Relaxed crystal structures

Li3ScO3 (R-3), relaxed in r2SCAN:
{"group": "R-3", "cell": {"a": 5.527, "c": 15.149}, "sites": [["Li", "18f", 0.0192, 0.2953, 0.1204], ["Sc", "6c", 0, 0, 0.3306], ["O", "18f", 0.0058, 0.3786, 0.9177]]}

Li3ScO3 (P-31m), relaxed in r2SCAN:
{"group": "P-31m", "cell": {"a": 5.467, "c": 5.149}, "sites": [["Sc", "2c", "1/3", "2/3", 0], ["O", "6k", 0.3638, 0, 0.2426], ["Li", "6k", 0.3124, 0, 0.6391]]}
